Relaxed surfaces of PrCsCuTe3 (Cmcm)

Miller indices refer to the conventional cell with roughly a = 4.3 Å, b = 17.1 Å, c = 11.7 Å. A slab's termination, or an adsorbate's site, needn't be the most stable one. Unless it was free, the lattice is the bulk crystal's, which may come from another functional.

A (130) slab (8 Cs, 8 Cu, 8 Pr and 24 Te atoms), relaxed in r2SCAN+rVV10:
48
Lattice="10.6602 0 0 0 11.8193 0 0 0 29.3185" pbc="T T F"
Cs 1.113 8.864 8.578
Cu 7.365 8.864 8.843
Te 8.653 6.715 8.878
Te 8.653 11.014 8.878
Te 4.812 8.864 9.04
Te 6.14 2.955 9.775
Pr 5.805 6.04 9.819
Pr 5.805 11.689 9.819
Te 2.776 0.856 9.939
Cs 10.182 2.955 9.897
Te 2.776 5.053 9.939
Cu 3.809 2.955 11.033
Cu 4.76 8.864 11.739
Cs 9.082 8.864 12.113
Te 2.15 8.864 12.335
Te 5.973 6.754 12.766
Te 5.973 10.975 12.766
Pr 2.928 5.932 13.017
Pr 2.928 11.797 13.017
Te 10.559 0.866 13.248
Te 10.559 5.043 13.248
Cs 7.388 2.955 13.447
Te 3.62 2.955 13.652
Cu 1.027 2.955 14.319
Cu 1.967 8.864 15
Te 10.035 8.864 15.667
Cs 6.266 8.864 15.871
Te 3.096 6.776 16.071
Te 3.096 10.953 16.071
Pr 0.066 0.023 16.302
Pr 0.066 5.887 16.302
Te 7.681 0.844 16.553
Te 7.681 5.066 16.553
Te 0.844 2.955 16.983
Cs 4.572 2.955 17.205
Cu 8.894 2.955 17.579
Cu 9.845 8.864 18.286
Te 0.218 6.766 19.379
Cs 3.472 8.864 19.422
Te 0.218 10.963 19.379
Pr 7.849 0.131 19.499
Pr 7.849 5.779 19.499
Te 7.514 8.864 19.543
Te 8.842 2.955 20.279
Te 5.001 0.806 20.44
Te 5.001 5.104 20.44
Cu 6.29 2.955 20.476
Cs 1.881 2.955 20.74

A (010) slab (4 Cs, 4 Cu, 4 Pr and 12 Te atoms), relaxed in r2SCAN+rVV10:
24
Lattice="4.3135 0 0 0 11.8193 0 0 0 33.7463" pbc="T T F"
Cs 0 8.864 8.517
Te 2.157 6.718 10.48
Te 2.157 11.011 10.48
Te 0 2.955 11.556
Cu 2.157 8.864 11.994
Pr 0 0.031 12.628
Pr 0 5.878 12.628
Cu 2.157 2.955 13.148
Te 0 8.864 13.568
Te 2.157 0.874 14.759
Te 2.157 5.036 14.759
Cs 2.157 8.864 16.653
Cs 0 2.955 17.093
Te 0 6.784 18.987
Te 0 10.945 18.987
Te 2.157 2.955 20.179
Cu 0 8.864 20.598
Pr 2.157 5.941 21.119
Pr 2.157 11.788 21.119
Cu 0 2.955 21.753
Te 2.157 8.864 22.19
Te 0 0.808 23.266
Te 0 5.102 23.266
Cs 2.157 2.955 25.229

A (131) slab (16 Cs, 16 Cu, 16 Pr and 48 Te atoms), relaxed in r2SCAN+rVV10:
96
Lattice="12.5818 0 0 -4.4364 20.8537 0 0 0 29.5496" pbc="T T F"
Pr 0.056 0.15 8.33
Te 0.053 3.03 8.765
Te -1.706 11.506 8.994
Te 2.673 19.134 9.264
Te 4.919 8.795 9.399
Te 0.702 10.067 9.408
Te -1.718 20.461 9.404
Cs 1.65 6.359 9.573
Cs 7.497 6.033 9.669
Cs -0.514 16.867 9.687
Cu 6.72 10.519 9.803
Cu 8.802 0.012 9.907
Te 4.111 3.597 9.878
Cs 5.167 16.466 9.917
Te 1.803 14.063 9.977
Pr 5.568 0.815 10.082
Te 8.199 2.469 10.096
Pr 3.541 11.446 10.105
Te 6.222 12.988 10.145
Te 9.075 9.68 10.16
Cu 2.017 2.1 10.276
Cu 0.063 12.323 10.735
Te 6.642 20.002 10.667
Pr 10.992 2.311 11.483
Pr 8.942 12.604 11.651
Te 11.071 5.391 12.032
Te 9.079 15.689 12.022
Cu 7.526 2.352 12.689
Cu 5.428 12.829 12.74
Te 1.219 2.108 12.846
Cs -0.197 8.808 12.917
Cs -2.432 19.256 12.929
Cs 6.231 8.577 13.048
Te 5.541 0.661 13.114
Pr 4.018 3.458 13.052
Te 3.443 11.148 13.117
Te -0.884 12.477 13.142
Te 2.518 6.221 13.213
Pr 1.888 13.925 13.174
Cs 3.876 18.966 13.193
Te 6.799 4.859 13.287
Te 0.379 16.684 13.329
Cu 0.51 4.577 13.514
Te 4.68 15.297 13.467
Cu -1.587 15.011 13.699
Te 9.569 1.614 14.176
Te 7.449 11.998 14.23
Pr 9.538 4.717 14.762
Pr 7.492 15.158 14.787
Te 9.581 7.877 15.319
Te 7.461 18.261 15.373
Cu 6.035 4.864 15.851
Cu 3.938 15.298 16.036
Te -0.232 4.579 16.083
Te 4.07 3.191 16.22
Te 1.931 13.654 16.337
Te -2.35 15.016 16.262
Cs 0.573 0.909 16.357
Pr 2.56 5.95 16.376
Te 5.333 7.398 16.408
Te 1.005 8.727 16.432
Te -1.093 19.214 16.436
Cs -1.783 11.298 16.501
Pr 0.43 16.417 16.497
Cs 6.88 0.62 16.621
Cs 4.646 11.067 16.633
Te 3.23 17.767 16.704
Cu -0.98 7.046 16.81
Cu -3.077 17.523 16.86
Te 7.951 4.186 17.528
Te 5.959 14.484 17.518
Pr 8.088 7.271 17.899
Pr 6.038 17.564 18.067
Cu 4.385 7.552 18.815
Te 5.952 20.726 18.882
Cu 2.432 17.775 19.274
Te 10.809 6.887 19.405
Pr 0.907 8.429 19.445
Te 7.955 10.195 19.39
Te 8.831 17.406 19.453
Pr -1.12 19.06 19.467
Cs -0.719 3.409 19.633
Te 2.646 5.812 19.572
Cu 8.228 19.863 19.642
Cu 10.31 9.356 19.747
Te 0.337 16.278 19.671
Cs 4.962 3.008 19.862
Cs 9.533 13.842 19.881
Cs 2.798 13.516 19.977
Te 3.747 9.808 20.142
Te 1.73 20.268 20.146
Te -0.471 11.08 20.151
Te 1.775 0.741 20.285
Te 6.155 8.369 20.555
Te 4.396 16.845 20.784
Pr 4.392 19.725 21.219

A (110) slab (6 Cs, 6 Cu, 6 Pr and 18 Te atoms), relaxed in r2SCAN+rVV10:
36
Lattice="8.7423 0 0 0 11.8193 0 0 0 28.6059" pbc="T T F"
Te 1.629 7.38 8.156
Te 1.629 10.349 8.156
Cs 3.825 2.955 8.75
Cu 8.505 8.864 8.723
Te 0.012 2.955 9.868
Te 6.577 8.864 10.161
Pr 8.103 6.027 10.272
Pr 8.103 11.702 10.272
Cs 3.229 8.864 11.338
Te 5.363 0.787 11.442
Te 5.363 5.123 11.442
Cu 6.803 2.955 11.816
Cu 7.765 8.864 12.569
Cs 2.399 2.955 12.931
Te 0.592 6.742 12.926
Te 0.592 10.987 12.926
Te 5.669 8.864 14.227
Pr 6.614 0 14.303
Pr 6.614 5.91 14.303
Te 7.559 2.955 14.379
Te 3.894 0.832 15.68
Te 3.894 5.078 15.68
Cs 2.087 8.864 15.675
Cu 5.463 2.955 16.037
Cu 6.425 8.864 16.79
Te 7.865 6.696 17.164
Te 7.865 11.033 17.164
Cs 1.257 2.955 17.267
Pr 5.125 0.118 18.334
Pr 5.125 5.792 18.334
Te 6.651 2.955 18.445
Te 4.473 8.864 18.738
Cu 4.723 2.955 19.883
Cs 0.661 8.864 19.856
Te 2.857 1.47 20.449
Te 2.857 4.439 20.449

A (011) slab (6 Cs, 6 Cu, 6 Pr and 18 Te atoms), relaxed in r2SCAN+rVV10:
36
Lattice="4.3135 0 0 0 20.6591 0 0 0 31.6502" pbc="T T F"
Te 2.157 5.965 8.74
Cu 0 4.702 8.809
Te 0 2.273 9.297
Te 2.157 11.578 10.334
Cs 0 8.418 10.908
Pr 0 13.794 10.946
Pr 2.157 3.781 11.134
Te 2.157 16.017 11.267
Cs 0 19.124 11.316
Te 2.157 1.196 12.871
Cu 2.157 11.575 12.961
Te 0 4.994 13.07
Cu 0 2.466 13.813
Te 0 12.889 13.828
Te 2.157 9.159 13.958
Te 0 18.621 15.224
Cs 2.157 15.506 15.484
Pr 2.157 0.187 15.825
Pr 0 10.516 15.825
Cs 2.157 5.527 16.166
Te 0 2.411 16.426
Te 2.157 11.874 17.692
Te 0 8.143 17.823
Cu 0 18.566 17.837
Te 0 16.039 18.58
Cu 2.157 9.457 18.689
Te 2.157 19.836 18.779
Cs 0 1.908 20.334
Te 2.157 5.016 20.383
Pr 2.157 17.252 20.516
Pr 0 7.238 20.705
Cs 0 12.614 20.743
Te 2.157 9.455 21.316
Te 0 18.759 22.353
Cu 0 16.331 22.841
Te 2.157 15.067 22.91

A (152) slab (10 Cs, 10 Cu, 10 Pr and 30 Te atoms), relaxed in r2SCAN+rVV10 with the first 18 atoms held:
60
Lattice="13.7136 0 0 6.7838 12.9653 0 0 0 27.4386" pbc="T T F"
Cs 14.504 11.619 11.746
Te 2.957 5.099 11.83
Te 6.567 2.703 11.961
Te 10.831 0.404 13.048
Te 7.511 10.973 13.179
Cs 9.677 4.453 13.263
Cu 18.554 10.936 13.262
Pr 13.86 1.006 13.719
Te 6.567 6.587 13.712
Pr 17.252 7.488 13.719
Te 14.223 8.39 13.726
Cu 2.236 4.041 14.176
Cs 11.112 10.524 14.175
Te 13.279 4.003 14.26
Te 3.175 1.608 14.39
Te 14.223 12.274 15.478
Te 17.833 9.878 15.608
Cs 6.285 3.357 15.693
Te 12.989 11.449 7.5
Te 4.215 2.293 8.085
Cs 16.66 7.047 8.503
Te 7.413 10.608 8.803
Cu 4.915 0.067 8.925
Te 13.473 9.109 8.94
Pr 10.426 9.924 8.958
Pr 7.041 3.277 9.063
Te 10.031 3.755 9.187
Te 6.358 6.179 9.339
Cs 18.05 12.876 9.275
Cu 8.873 5.921 9.817
Te 14.239 1.535 10.612
Cs 13.043 5.46 10.742
Cu 8.164 12.054 10.854
Te 10.054 7.731 11.143
Te 10.8 12.029 11.068
Pr 3.54 2.13 11.227
Pr 6.991 8.58 11.236
Te 17.651 9.505 11.282
Cu 5.64 5.16 11.723
Cu 15.149 9.816 15.715
Te 3.139 5.471 16.157
Pr 13.799 6.397 16.203
Pr 17.25 12.847 16.211
Te 10.735 7.246 16.296
Te 9.99 2.947 16.371
Cu 12.626 2.923 16.584
Cs 7.746 9.517 16.696
Te 13.48 0.476 16.826
Cu 11.916 9.056 17.621
Te 14.432 8.798 18.1
Cs 2.739 2.101 18.164
Te 10.758 11.222 18.251
Pr 13.749 11.7 18.376
Cu 9.091 1.944 18.513
Pr 10.363 5.053 18.48
Te 7.316 5.867 18.498
Te 13.377 4.369 18.635
Cs 17.843 7.929 18.936
Te 16.575 12.684 19.354
Te 7.8 3.528 19.939

A (132) slab (8 Cs, 8 Cu, 8 Pr and 24 Te atoms), relaxed in r2SCAN+rVV10 with the first 24 atoms held:
48
Lattice="10.6602 0 0 5.2361 13.6639 0 0 0 29.679" pbc="T T F"
Te 11.408 12.493 12.368
Cs 15.168 12.414 12.505
Te 11.066 7.993 12.593
Cu 8.845 12.114 13.022
Te 2.4 0.755 13.293
Pr 5.424 1.672 13.357
Te 8.448 2.588 13.421
Pr 8.042 8.504 13.357
Cu 7.24 4.893 13.692
Te 5.019 9.014 14.121
Cs 11.576 4.593 14.209
Te 4.676 4.514 14.346
Te 8.79 10.773 15.333
Cs 12.55 10.694 15.47
Te 8.448 6.273 15.558
Cu 6.226 10.394 15.987
Pr 5.424 6.783 16.322
Te 5.019 12.699 16.258
Pr 8.042 13.615 16.322
Te 5.83 0.868 16.386
Cu 4.622 3.173 16.657
Te 13.061 7.294 17.086
Cs 8.958 2.873 17.174
Te 2.058 2.794 17.311
Te 11.736 12.385 8.255
Te 8.662 0.331 9.168
Cs 2.027 0.712 9.486
Cu 6.251 0.332 10.249
Te 11.087 4.258 10.206
Te 5.111 2.59 10.321
Pr 8.18 3.31 10.482
Pr 10.597 10.356 10.526
Te 7.69 10.763 11.036
Cs 3.591 6.224 11.133
Te 7.306 6.164 11.347
Cu 9.857 6.18 11.27
Te 6.16 9.123 18.332
Cu 3.609 9.107 18.409
Cs 9.875 9.063 18.546
Te 5.776 4.524 18.643
Pr 2.87 4.931 19.153
Pr 5.286 11.977 19.197
Cu 1.979 1.291 19.43
Te 8.355 12.697 19.358
Te 13.039 11.029 19.473
Cs 6.203 0.911 20.193
Te 10.228 1.293 20.511
Te 1.731 2.902 21.424

A (010) slab (8 Cs, 8 Cu, 8 Pr and 24 Te atoms), relaxed in r2SCAN+rVV10:
48
Lattice="8.6269 0 0 0 11.8193 0 0 0 33.7463" pbc="T T F"
Cs 8.607 8.864 8.438
Cs 6.411 2.955 8.876
Te 6.427 6.721 10.445
Te 6.427 11.008 10.445
Te 2.207 6.796 10.473
Te 2.207 10.932 10.473
Te 0.072 2.955 11.631
Te 4.224 2.955 11.67
Cu 2.161 8.864 12.042
Cu 6.461 8.864 11.985
Pr 4.311 0.003 12.648
Pr 0.005 5.917 12.587
Pr 4.311 5.906 12.648
Pr 0.005 11.812 12.587
Cu 6.473 2.955 13.178
Cu 2.137 2.955 13.3
Te 4.331 8.864 13.609
Te 8.608 8.864 13.588
Te 6.496 0.856 14.745
Te 6.496 5.054 14.745
Te 2.133 0.808 14.79
Te 2.133 5.102 14.79
Cs 2.155 8.864 16.683
Cs 6.471 8.864 16.683
Cs 4.315 2.955 17.063
Cs 8.626 2.955 17.064
Te 4.338 6.718 18.957
Te 8.601 6.765 19.001
Te 4.338 11.011 18.957
Te 8.601 10.964 19.001
Te 2.14 2.955 20.137
Te 6.489 2.955 20.158
Cu 4.333 8.864 20.446
Cu 8.624 8.864 20.569
Pr 2.159 5.913 21.099
Pr 2.159 11.816 21.099
Pr 6.465 0.007 21.16
Pr 6.465 5.903 21.16
Cu 4.309 2.955 21.705
Cu 0.009 2.955 21.761
Te 2.246 8.864 22.076
Te 6.398 8.864 22.116
Te 0.043 0.812 23.302
Te 4.263 0.887 23.273
Te 4.263 5.023 23.273
Te 0.043 5.098 23.302
Cs 0.059 8.864 24.871
Cs 6.49 2.955 25.308
